Relaxed surfaces of Y2HfN3 (P-3m1)

Miller indices refer to the conventional cell with roughly a = 3.4 Å, c = 8.3 Å. A slab's termination, or an adsorbate's site, needn't be the most stable one. Unless it was free, the lattice is the bulk crystal's, which may come from another functional.

A (11-22) slab (5 Hf, 15 N and 10 Y atoms), relaxed in RPBE:
30
Lattice="5.8529 0 0 0 9.0331 0 0 0 22.6277" pbc="T T F"
Y 1.738 2.454 7.68
N 4.633 7.314 7.985
N 0.022 3.708 8.245
Y 4.097 5.212 8.547
Hf 2.923 8.316 8.457
N 1.005 0.588 8.788
Y 4.872 1.926 9.23
N 1.947 6.706 9.358
N 2.883 3.27 9.553
Hf 5.817 7.773 9.622
Y 1.012 4.594 10.153
N 3.859 8.912 10.276
N 4.855 5.941 10.719
Y 1.921 1.309 10.871
N 0 2.62 11.314
Hf 2.926 7.137 11.314
Y 3.932 3.932 11.757
N 0.997 8.333 11.908
N 1.994 5.362 12.352
Y 4.841 0.647 12.475
Hf 0.036 6.501 13.005
N 2.97 1.971 13.074
N 3.906 7.568 13.27
Y 0.981 3.315 13.398
N 4.848 4.653 13.839
Y 1.756 0.029 14.08
Hf 2.93 5.958 14.171
N 5.831 1.533 14.382
N 1.22 6.96 14.643
Y 4.115 2.787 14.948

A (11-22) slab with N added as an adsorbate (5 Hf, 16 N and 10 Y atoms), relaxed in RPBE with the first 16 atoms held:
31
Lattice="5.8529 0 0 0 9.0331 0 0 0 22.6277" pbc="T T F"
Y 1.738 2.454 6.43
N 4.633 7.314 6.735
N 0.022 3.708 6.995
Hf 2.923 8.316 7.207
Y 4.097 5.212 7.297
N 1.005 0.588 7.538
Y 4.872 1.926 7.98
N 1.947 6.706 8.108
N 2.883 3.27 8.303
Hf 5.817 7.773 8.372
Y 1.012 4.594 8.903
N 3.859 8.912 9.026
N 4.855 5.941 9.469
Y 1.921 1.309 9.621
N 0 2.62 10.064
Hf 2.926 7.137 10.064
Y 3.973 3.935 10.533
N 1.006 8.339 10.588
N 1.993 5.347 11.063
Y 4.866 0.669 11.284
N 2.992 1.993 11.715
Hf 5.828 6.52 11.759
N 3.91 7.603 11.943
Y 1.074 3.309 12.31
N 4.888 4.707 12.511
Y 1.802 0.026 12.837
Hf 2.839 5.864 13.011
N 0.036 1.443 13.108
N 1.163 7.035 13.331
Y 4.129 2.937 13.748
N 2.358 4.132 13.952
